Relaxed surfaces of AlAs (P63mc)

Miller indices refer to the conventional cell with roughly a = 4.0 Å, c = 6.6 Å. A slab's termination, or an adsorbate's site, needn't be the most stable one. Unless it was free, the lattice is the bulk crystal's, which may come from another functional.

A (10-10) slab (12 Al and 12 As atoms), relaxed in r2SCAN+rVV10 with the first 8 atoms held:
24
Lattice="3.9968 0 0 0 6.5721 0 0 0 32.3806" pbc="T T F"
Al 1.998 0 13.883
As 1.998 2.461 13.883
Al 0 3.286 15.037
As 0 5.747 15.037
Al 0 0 17.344
As 0 2.461 17.344
Al 1.998 3.286 18.498
As 1.998 5.747 18.498
As 1.998 2.607 6.729
Al 1.998 0.393 7.495
Al 0 3.201 8.023
As 0 5.726 8.102
Al 0 0.01 10.446
As 0 2.472 10.399
Al 1.998 3.268 11.566
As 1.998 5.735 11.579
As 1.998 2.449 20.801
Al 1.998 6.554 20.815
Al 0 3.296 21.934
As 0 5.758 21.982
As 0 2.44 24.279
Al 0 6.487 24.357
Al 1.998 3.679 24.885
As 1.998 5.893 25.651

A (11-20) slab (20 Al and 20 As atoms), relaxed in r2SCAN+rVV10 with the first 16 atoms held:
40
Lattice="6.5721 0 0 0 6.9227 0 0 0 31.9057" pbc="T T F"
Al 0 1.154 12.955
As 2.461 1.154 12.955
Al 3.286 5.769 12.955
As 5.747 5.769 12.955
Al 3.286 2.308 14.954
As 5.747 2.308 14.954
Al 0 4.615 14.954
As 2.461 4.615 14.954
Al 0 1.154 16.952
As 2.461 1.154 16.952
Al 3.286 5.769 16.952
As 5.747 5.769 16.952
Al 3.286 2.308 18.95
As 5.747 2.308 18.95
Al 0 4.615 18.95
As 2.461 4.615 18.95
As 5.816 2.189 6.762
As 2.53 4.734 6.762
Al 3.566 2.682 7.424
Al 0.28 4.241 7.424
As 2.468 1.141 8.95
Al 6.56 1.192 8.875
Al 3.274 5.731 8.875
As 5.754 5.782 8.95
As 5.759 2.296 10.941
As 2.473 4.627 10.941
Al 3.291 2.307 10.967
Al 0.005 4.615 10.967
Al 0.005 1.154 20.939
Al 3.291 5.769 20.939
As 2.473 1.166 20.964
As 5.759 5.757 20.964
Al 3.274 2.27 23.031
As 5.754 2.32 22.956
As 2.468 4.602 22.956
Al 6.56 4.653 23.031
Al 0.28 0.779 24.482
Al 3.566 6.143 24.482
As 2.53 1.273 25.144
As 5.816 5.65 25.144
